Relaxed point defects in Ca11Al14O32 (C2)

Each is one defect in a periodic cell, named by the atoms that it adds and removes. Nearby atoms may have rearranged, and its site needn't be the most stable one. Unless it was free, the lattice is the bulk crystal's, which may come from another functional.

O in place of one Al atom (Al13Ca11O33, charge -5), loosely relaxed in r2SCAN:
57
Lattice="0.0774 -5.9932 8.4852 0.0774 5.9932 8.4852 -8.4858 -5.9932 -0.0007" pbc="T T T"
O -7.245 -5.753 1.987
O -3.092 -3.644 2.188
Al -7.423 -4.618 3.307
O -6.409 -3.201 3.342
Ca -4.219 -3.218 4.219
Al -4.345 -0.145 4.175
O -7.087 -5.408 4.817
Al -1.066 -4.473 5.32
O -3.964 -1.301 5.435
Ca -6.947 -7.705 5.59
O -2.372 -3.389 5.619
Ca -1.461 1.419 5.603
O -0.772 -1.077 6.338
Al -6.656 -4.824 6.43
O -5.267 -3.775 6.44
Al -2.498 -1.337 6.534
O -8.141 -4.048 7.071
O -2.888 0.415 7.117
O -3.525 -6.763 7.249
Ca -5.371 -1.669 7.341
O -6.522 0.293 7.294
O -6.591 -6.248 7.377
Ca -3.256 -4.567 7.472
O -3.097 -2.245 7.978
Ca -4.667 1.587 8.203
O -1.28 4.032 8.182
Ca -0.009 -0.294 8.418
Al 0.017 2.917 8.468
Ca 0.02 -5.942 8.563
O -7.135 -2.043 8.9
O -5.407 -8.641 9.239
Ca -3.373 -7.561 9.38
O -2.081 -5.337 9.508
Al -3.171 -1.578 9.595
O -4.788 -0.949 9.661
O -0.306 1.778 9.748
O -1.953 -0.388 9.963
Al -6.36 -1.324 10.357
O -7.515 -6.886 10.54
Al -6.095 -7.915 10.621
Al -1.743 1.218 10.629
O -2.718 -2.805 10.726
Al -2.101 -4.413 10.98
O -4.619 -7.114 11.261
Ca -7.277 -4.51 11.537
O -0.513 -4.046 11.685
O -6.557 -2.373 11.69
Ca -0.881 -1.668 11.789
O -1.06 0.775 12.206
O -2.865 -5.184 12.347
O -5.807 -5.425 12.97
O -7.848 -3.89 13.826
O -1.553 -2.284 13.822
Al -6.352 -4.617 14.413
O -5.36 -3.318 14.862
O -1.081 0.309 15.065
Al -1.92 -1.276 15.153

O in place of one Al atom (Al13Ca11O33, charge +2, atomic moments summing to 0.8 μB), loosely relaxed in r2SCAN:
57
Lattice="0.0774 -5.9932 8.4852 0.0774 5.9932 8.4852 -8.4858 -5.9932 -0.0007" pbc="T T T"
Ca -3.116 -1.771 1.222
O -7.171 -5.834 1.837
O -6.119 -3.524 2.895
O -4.609 -1.294 2.933
Al -7.308 -4.753 3.182
O -2.501 0.279 3.931
Ca -4.165 -3.304 4.184
Al -4.199 -0.195 4.225
O -7.246 -5.403 4.784
Ca -7.414 -7.737 5.196
Ca -1.083 1.344 5.414
O -2.234 -3.456 5.546
O -3.744 -1.22 5.572
O -5.235 -3.809 6.227
Al -6.617 -4.853 6.348
Al -2.304 -1.886 6.364
O -0.885 -0.92 6.456
O -8.053 -4.222 7.158
Ca -5.317 -1.665 7.248
O -6.328 -6.329 7.255
Ca -3.417 -4.66 7.282
Al -5.205 -7.654 7.443
O -3.566 -7.03 7.409
O -6.134 0.522 7.42
O -3.036 -2.387 7.923
Ca -8.149 -0.02 8.27
O -1.189 4.026 8.282
Ca -8.347 -6.334 8.5
Al -8.404 -3.165 8.501
O -7.038 -2.095 8.744
O -5.296 -8.344 9.057
Ca -5.077 1.313 9.397
Al -3.155 -1.703 9.505
O -2.851 -5.018 9.573
O -4.736 -1.051 9.7
O -0.305 1.678 9.763
O -1.895 -0.595 9.931
Al -6.367 -1.493 10.281
Al -5.994 -7.905 10.625
O -7.414 -6.93 10.627
O -2.387 -4.309 10.573
Al -1.718 1.055 10.619
O -3.126 2.064 10.559
O -2.967 -3.066 10.751
Ca -7.192 -4.666 11.593
O -6.768 -2.454 11.617
O -0.277 -3.848 11.724
Ca -0.865 -1.633 11.858
O -1.073 0.663 12.22
O -5.453 -5.182 13.055
Al -0.907 1.335 13.822
O -7.772 -4.081 13.942
O -1.534 -2.418 13.895
Al -6.111 -4.432 14.492
O -5.535 -2.825 14.752
O -1.249 0.228 15.14
Al -1.89 -1.432 15.252

O in place of one Al atom (Al13Ca11O33, charge -2, atomic moments summing to 0.9 μB), loosely relaxed in r2SCAN:
57
Lattice="0.0774 -5.9932 8.4852 0.0774 5.9932 8.4852 -8.4858 -5.9932 -0.0007" pbc="T T T"
Ca -0.147 -0.022 0.174
O -7.001 -5.731 1.905
O -4.549 -1.253 2.842
Al -7.451 -4.587 3.147
O -6.304 -3.275 3.184
O -2.783 0.737 3.866
Ca -4.144 -3.277 4.113
Al -4.207 -0.188 4.207
O -7.491 -5.227 4.761
Ca -1.189 1.267 5.453
O -2.193 -3.352 5.568
O -3.91 -1.281 5.562
Al -6.684 -4.831 6.232
O -5.203 -3.955 6.197
Al -2.456 -1.835 6.437
O -1.267 -0.637 6.738
O -3.522 -7.104 6.878
O -6.405 -6.488 6.949
O -7.947 -4.217 7.282
Ca -5.451 -1.87 7.345
O -6.709 0.013 7.318
Ca -3.349 -4.822 7.421
O -3.153 -2.479 7.941
O -1.213 3.95 8.16
O -5.865 -6.206 8.28
Ca -8.315 -6.321 8.544
Al 0.065 2.833 8.589
Ca -5.206 1.399 8.888
O -7.077 -2.208 9.138
O -5.693 -8.327 9.156
Ca -3.406 -7.677 9.245
O -2.331 -5.5 9.442
Al -3.138 -1.704 9.518
O -4.701 -0.922 9.49
O -1.881 -0.509 9.798
O -0.374 1.752 9.871
Al -6.162 -1.349 10.408
O -3.268 2.093 10.37
Al -1.855 1.09 10.569
O -2.838 -2.868 10.747
Al -6.092 -7.759 10.772
O -7.471 -6.719 10.784
Al -2.173 -4.477 10.864
O -0.481 -4.042 11.203
Ca -7.118 -4.364 11.576
Ca -0.912 -1.699 11.721
O -6.041 -2.264 11.854
O -1.38 0.694 12.23
O -5.64 -5.401 12.967
O -7.755 -4.11 13.806
O -1.302 -2.455 13.777
Al -0.93 1.388 13.783
Ca -5.071 -2.028 14.039
Al -6.305 -4.868 14.503
Al -1.763 -1.433 15.064
O -1.168 0.252 15.098
O -5.087 -3.852 15.216

O in place of one Al atom (Al13Ca11O33, charge -4, atomic moments summing to 0.8 μB), loosely relaxed in r2SCAN:
57
Lattice="0.0774 -5.9932 8.4852 0.0774 5.9932 8.4852 -8.4858 -5.9932 -0.0007" pbc="T T T"
O -7.232 -5.748 1.976
O -3.182 -3.722 2.074
O -6.37 -3.221 3.249
Al -7.43 -4.604 3.28
Ca -4.232 -3.264 4.217
O -7.134 -5.371 4.808
Al -1.041 -4.432 5.345
O -3.998 -1.337 5.391
Ca -7.094 -7.625 5.538
O -2.341 -3.331 5.635
Ca -1.473 1.394 5.611
O -0.796 -1.051 6.318
Al -6.665 -4.831 6.428
O -5.262 -3.8 6.4
Al -2.515 -1.397 6.483
O -8.135 -4.042 7.076
O -2.931 0.371 7.125
O -3.523 -6.776 7.232
Ca -5.371 -1.698 7.32
O -6.609 -6.274 7.352
O -6.497 0.293 7.358
Ca -3.258 -4.581 7.463
O -3.114 -2.261 7.972
O -1.256 4.051 8.177
Ca -0.034 -0.265 8.405
Ca -4.563 1.345 8.466
Al 0.031 2.925 8.471
Ca 0.015 -5.94 8.581
O -7.103 -2.065 8.92
O -5.447 -8.695 9.144
Ca -3.338 -7.536 9.338
O -2.096 -5.348 9.494
Al -3.163 -1.594 9.591
O -4.769 -0.915 9.668
O -0.314 1.799 9.758
O -1.954 -0.389 9.965
Al -6.346 -1.315 10.364
O -7.521 -6.876 10.525
Al -6.116 -7.903 10.567
Al -1.747 1.222 10.623
O -2.74 -2.818 10.728
Al -2.099 -4.42 10.966
O -4.656 -7.092 11.208
Ca -7.263 -4.484 11.553
O -0.509 -4.016 11.65
O -6.557 -2.333 11.728
Ca -0.905 -1.664 11.785
O -1.056 0.85 12.215
O -2.836 -5.217 12.33
Al -4.256 -6.145 12.636
O -5.713 -5.285 13.027
O -1.556 -2.292 13.818
O -7.803 -3.868 13.909
Al -6.325 -4.612 14.511
O -5.308 -3.288 15.065
Al -1.908 -1.272 15.142
O -1.082 0.322 15.056

Ca in place of one O atom (Al14Ca12O31, charge +2), relaxed in r2SCAN:
57
Lattice="0.0774 -5.9932 8.4852 0.0774 5.9932 8.4852 -8.4858 -5.9932 -0.0007" pbc="T T T"
Ca -3.045 -1.668 1.142
O -7.136 -5.86 1.962
O -6.161 -3.453 2.924
O -4.56 -1.231 2.932
Al -7.387 -4.658 3.201
Ca -4.181 -3.313 4.247
Al -4.185 -0.169 4.265
O -7.269 -5.352 4.798
Ca -7.46 -7.68 5.234
Ca -1.066 1.216 5.446
O -2.229 -3.464 5.58
O -3.789 -1.228 5.59
Al -6.572 -4.884 6.364
O -5.166 -3.88 6.36
Al -2.35 -1.897 6.386
O -0.923 -0.914 6.391
O -6.44 -6.471 7.142
O -8.02 -4.258 7.175
Ca -5.319 -1.682 7.341
Al -5.209 -7.676 7.43
O -3.602 -7.01 7.363
Ca -3.192 -4.698 7.536
O -6.285 0.517 7.49
O -3.001 -2.359 7.968
O -1.218 3.91 8.117
Ca -8.371 -6.301 8.494
Al -8.394 -3.166 8.485
Ca 0.066 5.953 8.484
O -7.057 -2.117 8.875
O -5.31 -8.342 9.039
Ca -5.111 1.326 9.446
O -2.021 -5.437 9.53
Al -3.082 -1.671 9.57
O -4.688 -0.999 9.665
O -1.837 -0.474 9.831
O -0.274 1.758 9.813
Al -6.276 -1.45 10.315
Al -5.935 -7.865 10.622
O -7.34 -6.852 10.601
Al -1.721 1.121 10.609
O -3.139 2.106 10.604
O -2.776 -2.846 10.83
Al -2.004 -4.442 10.943
Ca -7.225 -4.656 11.57
O -0.433 -3.975 11.633
O -6.276 -2.456 11.724
Ca -0.771 -1.631 11.693
O -1.028 0.664 12.179
O -2.792 -5.062 12.407
Ca -4.219 -3.035 12.691
O -5.454 -5.108 13.1
Al -0.93 1.314 13.798
O -7.808 -4.01 13.898
Al -6.235 -4.478 14.566
O -5.456 -2.887 14.693
O -1.21 0.132 15.042
Al -1.959 -1.522 15.076

Ca in place of one O atom (Al14Ca12O31, charge +4), loosely relaxed in r2SCAN:
57
Lattice="0.0774 -5.9932 8.4852 0.0774 5.9932 8.4852 -8.4858 -5.9932 -0.0007" pbc="T T T"
Ca -3.027 -1.957 1.534
O -7.053 -5.887 1.982
O -6.198 -3.452 2.852
O -4.641 -1.276 2.962
Al -7.384 -4.676 3.172
Al -4.187 -0.196 4.235
Ca -4.312 -3.359 4.325
O -7.333 -5.313 4.793
Ca -7.405 -7.674 5.185
Ca -1.105 0.991 5.368
O -3.731 -1.262 5.527
O -2.291 -3.628 5.667
Al -2.32 -1.975 6.325
O -0.881 -1.022 6.305
Al -6.72 -4.828 6.389
O -5.388 -3.723 6.374
O -3.671 -6.688 7.245
O -6.463 -6.41 7.161
O -8.217 -4.252 7.159
Ca -5.323 -1.533 7.28
Al -5.161 -7.578 7.401
O -6.059 0.684 7.496
Ca -3.614 -4.427 7.55
Al -2.029 -6.733 7.695
O -3.021 -2.271 7.912
O -1.476 3.76 8.303
Ca 0.056 -0.309 8.449
Ca -8.027 0.252 8.468
Al -0.014 2.838 8.516
O -7.172 -2.016 8.765
O -5.133 -8.34 8.996
O -2.008 -5.616 9.27
Al -3.088 -1.685 9.539
Ca -4.978 1.288 9.518
O -4.71 -1.075 9.655
O -1.838 -0.521 9.89
O -0.298 1.758 9.88
Al -6.32 -1.514 10.247
Al -5.93 -7.887 10.521
O -7.334 -6.883 10.46
Al -2 -4.577 10.749
O -2.788 -2.988 10.673
Al -1.677 1.037 10.735
O -3.137 1.961 10.831
O -0.453 -4.066 11.463
Ca -0.635 -1.709 11.519
Ca -7.22 -4.728 11.575
O -6.343 -2.548 11.626
O -2.763 -5.178 12.235
O -0.941 0.52 12.274
Ca -4.322 -3.069 12.465
O -5.392 -5.07 13.094
O -7.759 -3.977 13.95
Al -0.865 1.257 13.88
Al -6.126 -4.354 14.545
O -5.334 -2.757 14.586
O -0.866 0.065 15.148

Ca in place of one O atom (Al14Ca12O31, charge +3, atomic moments summing to 0.3 μB), relaxed in r2SCAN:
57
Lattice="0.0774 -5.9932 8.4852 0.0774 5.9932 8.4852 -8.4858 -5.9932 -0.0007" pbc="T T T"
Ca -3.048 -1.681 1.202
O -7.14 -5.851 1.968
O -6.166 -3.44 2.921
O -4.557 -1.226 2.937
Al -7.383 -4.651 3.208
Ca -4.194 -3.314 4.259
Al -4.185 -0.168 4.274
O -7.263 -5.362 4.797
Ca -7.454 -7.69 5.221
Ca -1.045 1.11 5.431
O -2.246 -3.496 5.605
O -3.775 -1.227 5.593
Al -6.575 -4.883 6.365
O -5.177 -3.871 6.376
Al -2.35 -1.915 6.391
O -0.911 -0.952 6.381
O -6.445 -6.472 7.142
O -8.045 -4.254 7.15
O -3.621 -6.995 7.312
Ca -5.319 -1.665 7.341
Al -5.225 -7.681 7.424
O -6.278 0.537 7.499
Ca -3.23 -4.655 7.554
O -3.005 -2.356 7.977
O -1.244 3.862 8.115
Ca -8.375 -6.307 8.477
Al -8.384 -3.181 8.487
Ca -8.377 0 8.506
O -7.083 -2.086 8.856
O -5.267 -8.337 9.036
O -2.019 -5.435 9.535
Ca -5.097 1.326 9.459
Al -3.086 -1.664 9.576
O -4.695 -1.005 9.679
O -1.835 -0.469 9.819
O -0.271 1.755 9.817
Al -6.293 -1.446 10.305
Al -5.92 -7.861 10.611
O -7.328 -6.852 10.563
Al -1.72 1.12 10.611
O -3.132 2.112 10.624
O -2.756 -2.825 10.851
Al -2.002 -4.436 10.952
Ca -7.227 -4.67 11.56
Ca -0.716 -1.626 11.6
O -0.438 -3.97 11.67
O -6.31 -2.473 11.698
O -1.032 0.63 12.183
O -2.804 -5.035 12.424
Ca -4.3 -3.063 12.615
O -5.464 -5.115 13.096
Al -0.923 1.322 13.784
O -7.806 -4.006 13.897
Al -6.232 -4.475 14.566
O -5.428 -2.887 14.669
O -1.162 0.113 15.02
Al -1.956 -1.421 15.221

Ca in place of one Al atom (Al13Ca12O32, charge -1), relaxed in r2SCAN:
57
Lattice="0.0774 -5.9932 8.4852 0.0774 5.9932 8.4852 -8.4858 -5.9932 -0.0007" pbc="T T T"
Ca -3.085 -1.623 1.157
O -7.114 -5.837 1.923
O -3.188 -3.749 2.205
O -6.102 -3.48 2.894
O -4.603 -1.201 2.935
Al -7.338 -4.684 3.216
Ca -4.207 -3.315 4.248
O -2.872 0.699 4.268
Al -4.273 -0.23 4.383
O -7.115 -5.432 4.786
Ca -7.396 -7.759 5.161
Ca -1.078 1.267 5.385
O -2.271 -3.539 5.571
O -3.873 -1.414 5.621
Al -6.568 -4.938 6.384
O -5.192 -3.903 6.388
Al -2.359 -1.953 6.379
O -0.887 -1.042 6.369
O -3.611 -7.122 7.207
O -6.402 -6.478 7.214
O -8.007 -4.314 7.199
Ca -5.362 -1.683 7.327
Al -5.219 -7.75 7.386
Ca -3.22 -4.764 7.436
O -6.36 0.535 7.543
O -2.995 -2.388 7.985
O -1.249 3.872 8.213
Ca 0.002 -6.006 8.515
Al -8.393 -3.192 8.479
Ca 0.05 -0.336 8.457
O -7.098 -2.077 8.78
O -5.252 -8.345 9.036
O -2.147 -5.558 9.227
O -2.141 0.067 9.218
Ca -5.081 1.309 9.417
Al -3.059 -1.399 9.46
O -4.767 -1.015 9.57
O -0.206 1.777 9.845
Al -6.334 -1.466 10.267
O -7.366 -6.903 10.532
Al -1.743 1.203 10.511
Al -5.938 -7.878 10.602
Ca -2.353 -4.251 10.941
O -2.461 -2.111 10.861
Ca -7.203 -4.686 11.579
O -6.615 -2.491 11.599
O -0.312 -3.969 11.729
Ca -0.668 -1.731 12.011
O -1.11 0.628 12.082
O -5.722 -5.484 13.212
Al -0.972 1.264 13.709
O -7.873 -4.055 13.846
O -1.454 -2.552 13.92
Al -6.305 -4.538 14.556
O -5.618 -2.959 14.753
O -1.19 0.083 14.965
Al -1.895 -1.533 15.184

Al in place of one O atom (Al15Ca11O31, charge +1), loosely relaxed in r2SCAN:
57
Lattice="0.0774 -5.9932 8.4852 0.0774 5.9932 8.4852 -8.4858 -5.9932 -0.0007" pbc="T T T"
Ca -3.027 -1.645 1.165
O -7.139 -5.897 1.992
O -6.159 -3.492 2.898
O -4.6 -1.255 2.876
Al -7.41 -4.668 3.209
O -2.746 0.694 3.878
Ca -4.195 -3.39 4.246
Al -4.192 -0.195 4.222
O -7.35 -5.341 4.821
Ca -7.619 -7.64 5.275
Ca -1.133 1.316 5.439
O -2.202 -3.462 5.565
O -3.829 -1.29 5.551
Al -6.587 -4.906 6.368
O -5.185 -3.9 6.383
Al -2.384 -1.897 6.365
O -0.982 -0.875 6.417
O -6.46 -6.521 7.119
O -8.013 -4.296 7.23
Ca -5.336 -1.668 7.313
Al -5.173 -7.688 7.374
O -3.551 -7.061 7.407
Ca -3.175 -4.723 7.527
O -6.242 0.618 7.49
O -3.026 -2.361 7.941
O -1.158 3.947 8.205
Ca -8.392 -6.321 8.519
Al -8.366 -3.179 8.524
Ca -8.407 -0.016 8.501
O -7.005 -2.166 8.934
O -5.363 -8.386 8.971
O -2 -5.435 9.499
Ca -5.082 1.318 9.462
Al -3.089 -1.693 9.56
O -4.685 -0.988 9.593
O -1.859 -0.47 9.835
O -0.247 1.739 9.85
Al -6.215 -1.446 10.333
Al -5.967 -7.905 10.581
O -7.394 -6.915 10.596
Al -1.71 1.112 10.632
O -3.107 2.127 10.604
O -2.768 -2.895 10.756
Al -2.038 -4.472 10.95
Ca -7.17 -4.745 11.571
O -0.443 -3.976 11.602
O -6.108 -2.404 11.813
Ca -0.937 -1.683 11.786
O -0.983 0.659 12.19
Al -4.608 -2.011 12.833
O -5.537 -5.277 13.098
Al -0.9 1.311 13.807
O -7.784 -3.971 13.9
Al -6.174 -4.459 14.499
O -5.388 -2.815 14.487
Al -1.878 -1.565 15.1
O -1.189 0.141 15.06

Al in place of one O atom (Al15Ca11O31, charge +3), loosely relaxed in r2SCAN:
57
Lattice="0.0774 -5.9932 8.4852 0.0774 5.9932 8.4852 -8.4858 -5.9932 -0.0007" pbc="T T T"
Ca -3.027 -1.556 1.175
O -7.14 -5.821 1.976
O -6.141 -3.41 2.916
Al -7.419 -4.569 3.174
O -2.468 0.506 3.737
Al -3.993 -0.13 4.229
Ca -4.163 -3.266 4.254
O -7.352 -5.259 4.786
Ca -7.483 -7.58 5.234
Ca -1.13 1.247 5.458
O -3.759 -1.178 5.623
O -2.111 -3.438 5.674
Al -6.611 -4.814 6.356
O -5.181 -3.828 6.358
Al -2.318 -1.856 6.457
O -0.911 -0.85 6.462
O -6.502 -6.416 7.123
O -8.044 -4.184 7.179
O -6.22 0.593 7.322
Al -5.238 -7.58 7.405
O -3.64 -6.883 7.409
Ca -5.289 -1.639 7.374
Ca -3.172 -4.601 7.486
O -1.266 3.898 7.953
O -2.947 -2.306 8.073
Al 0.046 2.858 8.51
Ca 0.054 -0.295 8.562
O -5.375 -8.26 9.013
O -7.087 -2.122 9.036
O -1.912 -5.28 9.369
Ca -5.069 1.417 9.436
O -4.672 -0.896 9.601
Al -3.124 -1.694 9.724
O -0.304 1.757 9.839
O -1.86 -0.527 10.144
Al -6.177 -1.356 10.376
Al -5.967 -7.811 10.635
O -3.126 2.197 10.576
O -7.362 -6.77 10.717
Al -1.718 1.184 10.794
Al -1.968 -4.427 10.893
O -3.124 -2.991 11.012
O -4.539 -7.136 11.437
Ca -6.99 -4.56 11.38
O -0.431 -3.78 11.541
O -5.779 -2.289 11.841
Ca -0.809 -1.56 11.929
Al -4.238 -2.924 12.726
O -4.954 -4.683 12.99
Al -0.919 1.333 13.506
O -7.681 -4.089 13.627
O -2.657 -2.501 13.646
Al -6.092 -4.366 14.418
O -5.377 -2.724 14.536
O -1.165 -0.074 14.586
Al -2.146 -1.485 15.033
Ca -8.294 -5.99 16.834

Al in place of one O atom (Al15Ca11O31, charge +5), loosely relaxed in r2SCAN:
57
Lattice="0.0774 -5.9932 8.4852 0.0774 5.9932 8.4852 -8.4858 -5.9932 -0.0007" pbc="T T T"
Ca -5.352 -4.557 1.13
Ca -3.369 -1.516 1.242
O -3.396 -3.76 2.036
O -7.131 -5.994 2.08
O -6.469 -3.333 2.914
Al -7.538 -4.693 3.206
Ca -4.191 -3.371 4.204
Al -4.235 -0.285 4.425
O -7.434 -5.343 4.802
Ca -7.562 -7.63 5.103
O -3.456 -1.526 5.368
Ca -1.269 1.088 5.462
O -1.983 -3.825 5.82
Al -6.657 -4.898 6.325
O -5.235 -3.909 6.266
Al -2.195 -2.153 6.4
O -0.825 -1.1 6.388
O -6.467 -6.514 6.986
Ca -5.24 -1.735 7.095
O -7.761 -10.56 7.156
O -8.069 -4.385 7.272
Al -5.373 -7.786 7.376
O -3.711 -7.224 7.376
Ca -3.389 -4.792 7.49
O -3.046 -2.416 7.933
O -1.644 3.15 8.327
Ca -8.335 -6.498 8.409
Al -8.377 -3.215 8.494
O -7.26 -1.907 8.639
Ca -0.152 -5.916 8.749
O -5.658 -8.213 9.068
Al -3.104 -1.522 9.441
O -2.003 -0.113 9.394
O -2.283 -5.41 9.5
O -4.795 -0.99 9.519
Al -1.946 1.605 9.718
Al -6.341 -1.603 10.137
O -0.205 1.903 10.068
Al -6.147 -7.685 10.72
O -7.335 -6.342 10.821
O -2.708 -2.609 10.8
Al -2.235 -4.366 10.891
Al -7.445 -4.55 11.3
O -6.401 -3.014 11.265
O -4.681 -7.21 11.53
O -0.614 -4.126 11.561
Ca -0.841 -1.868 12.068
O -3.139 -4.98 12.315
Ca -4.111 -2.939 12.71
O -7.805 -4.553 13.081
O -2.06 -2.723 13.811
O -5.36 -5.781 14.102
Al -6.457 -4.502 14.397
Al -0.519 1.132 14.445
O -5.643 -2.936 14.51
O -1.094 -0.404 15.076
Al -2.081 -1.848 15.3

Al in place of one O atom (Al15Ca11O31, charge -1), relaxed in r2SCAN:
57
Lattice="0.0774 -5.9932 8.4852 0.0774 5.9932 8.4852 -8.4858 -5.9932 -0.0007" pbc="T T T"
Ca -2.891 -1.375 1.432
O -7.13 -5.786 1.858
O -3.134 -3.74 2.197
O -6.13 -3.431 2.978
Al -7.347 -4.648 3.16
O -2.507 0.256 3.41
Ca -4.191 -3.212 4.228
Al -4.079 -0.012 4.25
O -7.202 -5.394 4.739
Ca -7.359 -7.717 5.163
Ca -1.093 1.042 5.3
O -3.741 -1.277 5.472
O -2.215 -3.489 5.612
Al -6.578 -4.884 6.326
O -5.188 -3.852 6.348
Al -2.327 -1.876 6.335
O -0.837 -1.004 6.359
O -6.428 -6.483 7.097
O -8.047 -4.246 7.105
Ca -5.267 -1.583 7.264
Al -5.181 -7.664 7.513
Ca -3.164 -4.582 7.529
O -6.251 0.536 7.461
O -3.676 -6.783 7.704
O -3.021 -2.245 7.923
O -1.154 4.053 8.277
Al -8.383 -3.137 8.436
Ca 0.074 -0.321 8.469
O -7.005 -2.097 8.736
O -5.571 -8.388 9.031
O -1.785 -5.179 9.284
Ca -4.938 1.394 9.325
Al -3.102 -1.653 9.576
O -4.716 -1.008 9.683
O -0.235 1.739 9.737
O -1.91 -0.395 9.847
Al -6.344 -1.426 10.253
Al -6.016 -7.849 10.643
O -7.467 -6.892 10.592
Al -1.691 1.201 10.587
O -2.648 -2.864 10.716
Al -1.888 -4.43 10.841
O -4.594 -7.139 11.392
Ca -7.184 -4.653 11.542
O -6.711 -2.424 11.595
O -0.38 -3.926 11.669
Ca -0.905 -1.629 11.729
O -0.984 0.728 12.153
O -5.618 -5.336 13.063
Al -0.916 1.296 13.799
O -7.801 -4.009 14.003
Al -6.171 -4.515 14.499
Al -3.469 -3.637 14.603
O -5.313 -2.914 14.691
O -1.285 0.034 14.942
Al -2.129 -1.533 15.357
Ca -8.265 -5.958 16.837

Al in place of one O atom (Al15Ca11O31, charge -3), loosely relaxed in r2SCAN:
57
Lattice="0.0774 -5.9932 8.4852 0.0774 5.9932 8.4852 -8.4858 -5.9932 -0.0007" pbc="T T T"
Ca -2.983 -1.431 1.341
O -7.138 -5.813 1.898
O -3.175 -3.761 2.184
O -6.149 -3.483 2.925
Al -7.39 -4.671 3.2
O -2.52 0.238 3.5
Ca -4.215 -3.232 4.247
Al -4.139 -0.022 4.219
O -7.267 -5.379 4.787
Ca -7.402 -7.7 5.181
Ca -1.198 1.213 5.392
O -3.777 -1.215 5.514
O -2.223 -3.445 5.579
O -5.207 -3.859 6.343
Al -2.356 -1.852 6.338
Al -6.598 -4.886 6.357
O -0.902 -0.918 6.368
O -6.459 -6.487 7.132
O -8.061 -4.292 7.164
Ca -5.336 -1.633 7.263
Al -5.206 -7.654 7.49
Ca -3.203 -4.651 7.548
O -6.202 0.567 7.532
O -3.617 -6.951 7.58
O -3.059 -2.256 7.907
O -1.233 3.994 8.23
Al 0.059 2.846 8.441
Ca 0.06 -0.326 8.495
O -7.082 -2.068 8.754
O -5.419 -8.387 9.051
O -1.832 -5.326 9.329
Ca -5.045 1.326 9.452
Al -3.125 -1.679 9.568
O -4.757 -1.065 9.676
O -0.286 1.741 9.754
O -1.957 -0.39 9.853
Al -6.379 -1.474 10.287
Al -6.027 -7.872 10.632
O -7.496 -6.951 10.58
O -2.545 -2.908 10.605
Al -1.722 1.189 10.619
Al -1.919 -4.505 10.851
O -4.62 -7.195 11.432
Ca -7.155 -4.685 11.518
O -6.864 -2.443 11.61
O -0.421 -3.971 11.683
Ca -0.949 -1.655 11.804
O -0.958 0.75 12.165
O -5.661 -5.377 13.137
Al -3.668 -2.929 13.557
Al -0.912 1.33 13.813
O -7.801 -3.992 14.051
Al -6.166 -4.498 14.556
O -5.373 -2.887 14.707
O -1.277 0.135 15.016
Al -2.017 -1.547 15.152
Ca -8.289 -5.989 16.843

Al in place of one O atom (Al15Ca11O31, charge +2, atomic moments summing to 0.4 μB), loosely relaxed in r2SCAN:
57
Lattice="0.0774 -5.9932 8.4852 0.0774 5.9932 8.4852 -8.4858 -5.9932 -0.0007" pbc="T T T"
Ca -3.04 -1.624 1.163
O -7.149 -5.897 2.005
O -6.154 -3.474 2.882
Al -7.425 -4.631 3.183
O -2.58 0.576 3.841
Ca -4.201 -3.307 4.249
Al -4.092 -0.142 4.232
O -7.34 -5.307 4.797
Ca -7.558 -7.617 5.26
Ca -1.103 1.278 5.463
O -2.193 -3.414 5.572
O -3.854 -1.202 5.611
O -5.178 -3.888 6.347
Al -6.597 -4.874 6.36
Al -2.392 -1.863 6.404
O -0.959 -0.885 6.443
O -6.459 -6.481 7.109
O -8.019 -4.271 7.219
Al -5.183 -7.644 7.381
O -3.564 -7.023 7.367
Ca -5.336 -1.711 7.365
O -6.23 0.539 7.415
Ca -3.176 -4.697 7.532
O -3.028 -2.364 7.985
O -1.192 3.939 8.169
Al -8.399 -3.18 8.522
Ca 0.076 -0.337 8.517
Ca 0.065 5.964 8.499
O -5.342 -8.331 8.99
O -7.038 -2.18 8.976
O -2 -5.413 9.464
Ca -5.089 1.335 9.451
Al -3.137 -1.748 9.628
O -4.697 -0.968 9.637
O -0.307 1.713 9.822
O -1.879 -0.555 9.916
Al -6.224 -1.446 10.356
Al -5.968 -7.874 10.596
O -7.379 -6.867 10.625
Al -1.756 1.082 10.627
O -3.147 2.109 10.601
Al -2.023 -4.479 10.927
O -3.026 -3.006 10.861
O -4.56 -7.189 11.427
Ca -7.228 -4.713 11.514
O -0.444 -3.895 11.53
O -6.084 -2.453 11.798
Ca -0.876 -1.639 11.799
O -1.027 0.682 12.191
Al -4.598 -2.925 12.764
O -5.176 -4.794 13.002
O -7.742 -4.036 13.818
Al -0.908 1.339 13.799
Al -6.167 -4.44 14.511
O -5.438 -2.804 14.551
O -1.195 0.164 15.047
Al -1.903 -1.522 15.089
